Relaxed surfaces of Ba2IrO6 (Fm-3m)

Miller indices refer to the conventional cell with roughly a = 8.3 Å. A slab's termination, or an adsorbate's site, needn't be the most stable one. Unless it was free, the lattice is the bulk crystal's, which may come from another functional.

A (111) slab with O added as an adsorbate (4 Ba, 2 Ir and 13 O atoms, net moment 2 μB), relaxed in RPBE with the first 9 atoms held:
19
Lattice="5.9472 0 0 -2.9736 5.1504 0 0 0 23.0837" pbc="T T F"
O 0 1.571 6.756
O -1.613 4.365 6.756
O 1.613 4.365 6.756
Ba 2.974 1.717 6.946
Ir 0 0 7.757
O 1.329 0.768 8.92
O 4.618 0.768 8.92
O 2.974 3.615 8.92
Ba 0 3.434 9.217
Ba 2.856 5.083 11.218
O 1.18 2.588 11.685
O -0.143 4.878 11.685
O 4.425 2.555 12.147
Ir -0.036 3.413 12.913
Ba 2.834 1.636 13.908
O 1.308 4.189 13.912
O -0.162 2.004 14.465
O -1.319 4.008 14.465
O -0.866 2.933 15.381

A (111) slab with CO added as an adsorbate (4 Ba, 1 C, 2 Ir and 13 O atoms, net moment 3.9 μB), relaxed in RPBE with the first 9 atoms held:
20
Lattice="5.9472 0 0 -2.9736 5.1504 0 0 0 23.0837" pbc="T T F"
O 0 1.571 6.756
O -1.613 4.365 6.756
O 1.613 4.365 6.756
Ba 2.974 1.717 6.946
Ir 0 0 7.757
O 1.329 0.768 8.92
O 4.618 0.768 8.92
O 2.974 3.615 8.92
Ba 0 3.434 9.217
Ba 0 0 11.267
O -1.395 2.628 11.789
O 1.395 2.628 11.789
O 0 5.044 11.789
Ir 0 3.434 12.748
Ba 2.974 1.717 14.334
O 0 2.095 14.298
O -1.159 4.103 14.298
O 1.159 4.103 14.298
C 0 3.434 15.099
O 0 3.434 16.321

A (111) slab (4 Ba, 2 Ir and 12 O atoms), relaxed in RPBE with the first 9 atoms held:
18
Lattice="5.9472 0 0 -2.9736 5.1504 0 0 0 23.0837" pbc="T T F"
O 0 1.571 6.756
O -1.613 4.365 6.756
O 1.613 4.365 6.756
Ba 2.974 1.717 6.946
Ir 0 0 7.757
O 1.329 0.768 8.92
O 4.618 0.768 8.92
O 2.974 3.615 8.92
Ba 0 3.434 9.217
Ba 0 0 11.369
O -1.329 2.666 11.67
O 1.329 2.666 11.67
O 0 4.969 11.67
Ir 0 3.434 12.833
Ba 2.974 1.717 13.646
O 0 1.861 13.834
O -1.362 4.22 13.834
O 1.362 4.22 13.834

A (111) slab with H added as an adsorbate (4 Ba, 1 H, 2 Ir and 12 O atoms, net moment 2.8 μB), relaxed in RPBE with the first 9 atoms held:
19
Lattice="5.9472 0 0 -2.9736 5.1504 0 0 0 23.0837" pbc="T T F"
O 0 1.571 6.756
O -1.613 4.365 6.756
O 1.613 4.365 6.756
Ba 2.974 1.717 6.946
Ir 0 0 7.757
O 1.329 0.768 8.92
O 4.618 0.768 8.92
O 2.974 3.615 8.92
Ba 0 3.434 9.217
Ba 5.867 0.093 11.318
O -1.414 2.661 11.703
O 1.21 2.706 11.796
O 0.047 5.087 11.79
Ir -0.212 3.567 12.821
Ba 2.726 1.857 13.705
O -1.689 4.389 13.695
O -0.557 1.703 13.887
O 0.904 3.808 14.254
H -0.222 1.839 14.789

A (111) slab (4 Ba, 2 Ir and 12 O atoms, net moment 1.5 μB), relaxed in RPBE with the first 9 atoms held:
18
Lattice="5.9472 0 0 -2.9736 5.1504 0 0 0 23.0837" pbc="T T F"
O 0 1.571 6.756
O -1.613 4.365 6.756
O 1.613 4.365 6.756
Ba 2.974 1.717 6.946
Ir 0 0 7.757
O 1.329 0.768 8.92
O 4.618 0.768 8.92
O 2.974 3.615 8.92
Ba 0 3.434 9.217
Ba 2.968 5.142 11.372
O 1.194 2.47 11.682
O -1.437 2.87 11.682
O 0.227 4.946 11.681
Ir -0.006 3.427 12.84
Ba 2.963 1.707 13.65
O -0.265 1.879 13.843
O 1.468 3.976 13.845
O -1.215 4.429 13.845

A (111) slab with C added as an adsorbate (4 Ba, 1 C, 2 Ir and 12 O atoms, net moment 3 μB), relaxed in RPBE with the first 9 atoms held:
19
Lattice="5.9472 0 0 -2.9736 5.1504 0 0 0 23.0837" pbc="T T F"
O 0 1.571 6.756
O -1.613 4.365 6.756
O 1.613 4.365 6.756
Ba 2.974 1.717 6.946
Ir 0 0 7.757
O 1.329 0.768 8.92
O 4.618 0.768 8.92
O 2.974 3.615 8.92
Ba 0 3.434 9.217
Ba 0 0 11.387
O -1.325 2.669 11.658
O 1.325 2.669 11.658
O 0 4.963 11.658
Ir 0 3.434 12.814
Ba 2.974 1.717 13.794
O 0 1.864 13.808
O -1.36 4.219 13.808
O 1.36 4.219 13.808
C 2.974 1.717 16.921

A (111) slab with C added as an adsorbate (4 Ba, 1 C, 2 Ir and 12 O atoms, net moment 2 μB), relaxed in RPBE with the first 9 atoms held:
19
Lattice="5.9472 0 0 -2.9736 5.1504 0 0 0 23.0837" pbc="T T F"
O 0 1.571 6.756
O -1.613 4.365 6.756
O 1.613 4.365 6.756
Ba 2.974 1.717 6.946
Ir 0 0 7.757
O 1.329 0.768 8.92
O 4.618 0.768 8.92
O 2.974 3.615 8.92
Ba 0 3.434 9.217
Ba 0.112 0.065 11.161
O -0.544 3.119 11.587
Ir -0.62 3.076 13.491
O -0.02 1.425 13.684
O -1.749 4.421 13.684
O -0.613 3.08 15.692
Ba 0.554 0.32 16.084
C 0.484 3.713 16.218
O 1.525 3.005 16.463
O 0.391 4.968 16.463

A (111) slab with Cl added as an adsorbate (4 Ba, 1 Cl, 2 Ir and 12 O atoms, net moment 2.8 μB), relaxed in RPBE with the first 9 atoms held:
19
Lattice="5.9472 0 0 -2.9736 5.1504 0 0 0 23.0837" pbc="T T F"
O 0 1.571 6.756
O -1.613 4.365 6.756
O 1.613 4.365 6.756
Ba 2.974 1.717 6.946
Ir 0 0 7.757
O 1.329 0.768 8.92
O 4.618 0.768 8.92
O 2.974 3.615 8.92
Ba 0 3.434 9.217
Ba 5.839 0.077 11.406
O -0.24 4.724 11.528
O 1.085 2.47 12.111
O 4.428 2.271 12.356
Ir -0.302 3.554 12.954
O -1.724 4.57 13.716
O 0.937 4.24 14.1
Ba 2.55 1.822 14.226
O -0.522 2.042 14.627
Cl -0.218 2.487 16.251

A (221) slab (16 Ba, 8 Ir and 48 O atoms, net moment 7.7 μB), relaxed in r2SCAN:
72
Lattice="5.7814 0 0 0 17.3442 0 0 0 27.8256" pbc="T T F"
O 1.44 1.638 7.983
O 4.342 1.638 7.983
O 0 3.769 8.477
Ba 2.891 3.945 8.696
Ir 0 1.996 9.008
O 1.547 6.327 9.32
O 4.235 6.327 9.32
O 0 0.272 9.694
O 2.891 8.566 9.928
Ba 2.891 0.317 9.965
Ba 0 8.612 10.009
O 1.269 2.472 10.393
O 4.513 2.472 10.393
Ir 2.891 6.817 10.503
O 1.339 11.105 10.58
O 4.443 11.105 10.58
O 2.891 5.051 11.17
O 0 13.345 11.245
Ba 0 4.818 11.279
Ba 2.891 13.383 11.368
O 1.575 7.24 11.781
O 4.206 7.24 11.781
Ir 0 11.571 11.757
O 1.607 15.942 11.837
O 4.174 15.942 11.837
O 0 9.813 12.441
Ba 0 1.039 12.53
O 2.891 0.828 12.584
Ba 2.891 9.62 12.659
O 1.315 11.989 13.052
O 4.466 11.989 13.052
Ir 2.891 16.368 13.135
O 1.34 3.459 13.467
O 4.441 3.459 13.467
O 2.891 14.594 13.766
Ba 2.891 5.812 13.908
Ba 0 14.423 13.918
O 0 5.641 14.059
O 1.55 16.776 14.359
O 4.231 16.776 14.359
Ir 0 3.867 14.691
O 1.575 8.246 14.773
O 4.206 8.246 14.773
O 0 2.063 15.241
Ba 0 10.615 15.166
Ba 2.891 1.852 15.295
O 2.891 10.422 15.384
O 1.284 4.293 15.988
O 4.498 4.293 15.988
O 1.315 12.995 16.045
O 4.466 12.995 16.045
Ir 2.891 8.664 16.069
Ba 0 6.851 16.458
Ba 2.891 15.417 16.547
O 2.891 6.89 16.581
O 0 15.184 16.655
O 1.552 9.13 17.246
O 4.23 9.13 17.246
Ir 0 13.418 17.323
O 1.622 0.419 17.433
O 4.159 0.419 17.433
Ba 2.891 11.623 17.817
Ba 0 2.574 17.86
O 0 11.669 17.897
O 2.891 2.619 18.131
O 1.344 13.908 18.505
O 4.437 13.908 18.505
Ir 2.891 0.894 18.818
Ba 0 16.29 19.129
O 2.891 16.466 19.348
O 1.451 1.252 19.843
O 4.33 1.252 19.843
